Relaxed structures from a DFT study of one Co atom on free-standing pristine monolayer 1T-HfSe2

They can include metastable forms and reference structures, such as a clean host or a free molecule. Learned potentials proposed many of the starting structures, and made any amorphous part.

A slab (CoHf16Se32, net moment 3 μB), relaxed in r2SCAN+rVV10:
49
Lattice="15.019 0 0 -7.5095 13.0068 0 0 0 17" pbc="T T F"
Se 4.705 2.72 6.729
Se 8.432 2.718 6.729
Se 6.569 5.946 6.73
Se 0.911 2.705 6.788
Se 12.228 2.706 6.787
Se -0.939 5.96 6.785
Se 2.808 5.964 6.767
Se 10.328 5.964 6.767
Se -2.821 9.214 6.785
Se 0.94 9.216 6.784
Se 4.683 9.238 6.788
Se 8.455 9.239 6.788
Se -4.712 12.446 6.789
Se 2.832 12.446 6.788
Se -0.943 12.459 6.766
Se 6.568 12.464 6.784
Hf 2.866 1.659 8.241
Hf 10.271 1.654 8.24
Hf 6.568 8.07 8.241
Hf 6.572 1.621 8.333
Hf 0.938 4.89 8.341
Hf 4.684 4.882 8.335
Hf 8.455 4.886 8.334
Hf 12.199 4.881 8.339
Hf -4.69 8.13 8.34
Hf -0.945 8.129 8.334
Hf 2.811 8.13 8.34
Hf -2.811 11.384 8.341
Hf 0.931 11.376 8.339
Hf -0.937 1.626 8.362
Hf 4.698 11.387 8.365
Hf 8.444 11.384 8.363
Se 4.682 0.558 9.869
Se 8.456 0.56 9.868
Se -0.942 3.79 9.919
Se 2.824 3.778 9.87
Se 6.568 3.793 9.884
Se 10.315 3.779 9.869
Se -2.816 7.048 9.896
Se 0.934 7.046 9.897
Se 4.711 7.047 9.869
Se 8.427 7.045 9.869
Se -4.7 10.299 9.92
Se -0.94 10.296 9.897
Se 2.814 10.298 9.919
Se 1.05 0.609 9.978
Se 12.088 0.605 9.978
Se 6.568 10.168 9.977
Co 6.57 12.467 10.271

A slab (CoHf16Se32, net moment 1 μB), relaxed in r2SCAN+rVV10:
49
Lattice="15.019 0 0 -7.5095 13.0068 0 0 0 17" pbc="T T F"
Se 0.975 2.732 6.548
Se 12.164 2.733 6.549
Se 6.57 12.422 6.549
Se 4.715 2.734 6.589
Se 8.423 2.733 6.588
Se -0.939 5.941 6.578
Se 2.845 5.972 6.588
Se 6.57 5.963 6.595
Se 10.293 5.972 6.589
Se -2.828 9.208 6.573
Se 0.948 9.209 6.572
Se 4.7 9.183 6.589
Se 8.44 9.184 6.589
Se -4.713 12.477 6.578
Se -0.941 12.478 6.572
Se 2.834 12.477 6.578
Hf -0.94 1.627 7.922
Hf 2.867 1.653 8.115
Hf 10.267 1.653 8.115
Hf 0.987 4.915 8.115
Hf 12.149 4.912 8.116
Hf -0.943 8.136 8.118
Hf 4.687 11.322 8.116
Hf 8.448 11.319 8.116
Hf -2.815 11.382 8.118
Hf 0.93 11.378 8.117
Hf 6.569 1.621 8.153
Hf 4.708 4.886 8.186
Hf 8.428 4.891 8.186
Hf -4.69 8.135 8.153
Hf 2.809 8.134 8.153
Hf 6.567 8.108 8.187
Se 0.989 0.514 9.7
Se 4.691 0.536 9.694
Se 8.448 0.536 9.693
Se 12.15 0.513 9.7
Se 2.798 3.786 9.717
Se 6.569 3.782 9.729
Se 10.342 3.785 9.716
Se -0.94 3.854 9.699
Se -2.811 7.049 9.693
Se 0.931 7.049 9.693
Se 4.681 7.053 9.729
Se 8.457 7.052 9.73
Se -4.69 10.302 9.693
Se -0.94 10.298 9.691
Se 2.809 10.303 9.693
Se 6.57 10.319 9.717
Co -0.941 1.627 10.452

A slab (CoHf16Se32, net moment 1 μB), relaxed in r2SCAN+rVV10:
49
Lattice="15.019 0 0 -7.5095 13.0068 0 0 0 17" pbc="T T F"
Se 6.582 5.925 6.729
Se 10.311 5.926 6.729
Se 8.447 9.155 6.729
Se 4.674 2.646 6.789
Se 12.219 2.647 6.789
Se 0.937 2.666 6.786
Se 8.446 2.66 6.767
Se -0.915 5.913 6.789
Se 2.788 5.913 6.789
Se -2.813 9.173 6.767
Se 0.936 9.166 6.785
Se 4.686 9.173 6.767
Se -4.687 12.447 6.789
Se -0.944 12.423 6.786
Se 2.817 12.423 6.786
Se 6.561 12.447 6.789
Hf 4.743 4.864 8.243
Hf 12.15 4.864 8.243
Hf 8.446 11.278 8.242
Hf 6.575 1.58 8.341
Hf 10.318 1.58 8.341
Hf 8.446 4.827 8.333
Hf -0.941 8.092 8.341
Hf 2.814 8.093 8.341
Hf 6.561 8.091 8.332
Hf 10.331 8.091 8.332
Hf -2.812 11.335 8.341
Hf 0.937 11.338 8.335
Hf 4.686 11.336 8.341
Hf 2.811 1.584 8.364
Hf 14.082 1.585 8.364
Hf 0.937 4.831 8.364
Se 4.688 0.5 9.92
Se 8.446 0.497 9.898
Se 12.204 0.5 9.92
Se 6.56 3.768 9.869
Se 10.333 3.768 9.869
Se -2.828 6.986 9.869
Se 0.936 6.999 9.92
Se 4.702 6.986 9.869
Se 8.446 7.002 9.882
Se -4.715 10.253 9.869
Se -0.94 10.255 9.898
Se 2.813 10.254 9.898
Se 6.589 10.253 9.869
Se 0.937 0.368 9.979
Se -1.052 3.816 9.978
Se 2.926 3.816 9.978
Co 0.937 2.665 10.271

A slab (CoHf16Se32, net moment 3 μB), relaxed in r2SCAN+rVV10:
49
Lattice="15.019 0 0 -7.5095 13.0068 0 0 0 17" pbc="T T F"
Se 0.944 2.747 6.916
Se 4.694 2.712 6.901
Se 8.445 2.71 6.9
Se 12.195 2.751 6.917
Se -0.939 5.962 6.949
Se 2.799 5.97 6.93
Se 6.57 5.963 6.9
Se 10.339 5.97 6.929
Se -2.82 9.214 6.949
Se 0.94 9.217 6.95
Se 4.661 9.188 6.917
Se 8.477 9.19 6.917
Se -0.941 12.447 6.93
Se -4.658 12.453 6.917
Se 2.78 12.454 6.916
Se 6.569 12.464 7.128
Hf 2.804 1.624 8.461
Hf 6.57 1.635 8.459
Hf 10.326 1.618 8.46
Hf -0.939 1.781 8.484
Hf 0.955 4.904 8.51
Hf 4.693 4.872 8.458
Hf 8.441 4.878 8.458
Hf 12.177 4.894 8.509
Hf -0.945 8.128 8.477
Hf 2.81 8.109 8.51
Hf 6.567 8.135 8.46
Hf 10.331 8.107 8.508
Hf -6.445 11.306 8.487
Hf 4.562 11.31 8.489
Hf -2.795 11.394 8.509
Hf 0.907 11.384 8.508
Co 6.57 12.469 9.656
Se 4.704 0.56 10.031
Se 8.436 0.563 10.03
Se 2.838 3.797 10.031
Se 6.57 3.794 10.018
Se 10.302 3.797 10.03
Se 4.704 7.028 10.03
Se 8.436 7.025 10.03
Se 1.035 0.6 10.1
Se 12.102 0.597 10.099
Se -0.941 3.841 10.096
Se 0.929 7.049 10.064
Se -2.809 7.052 10.064
Se 6.57 10.187 10.098
Se -4.653 10.272 10.097
Se -0.939 10.29 10.064
Se 2.772 10.272 10.098
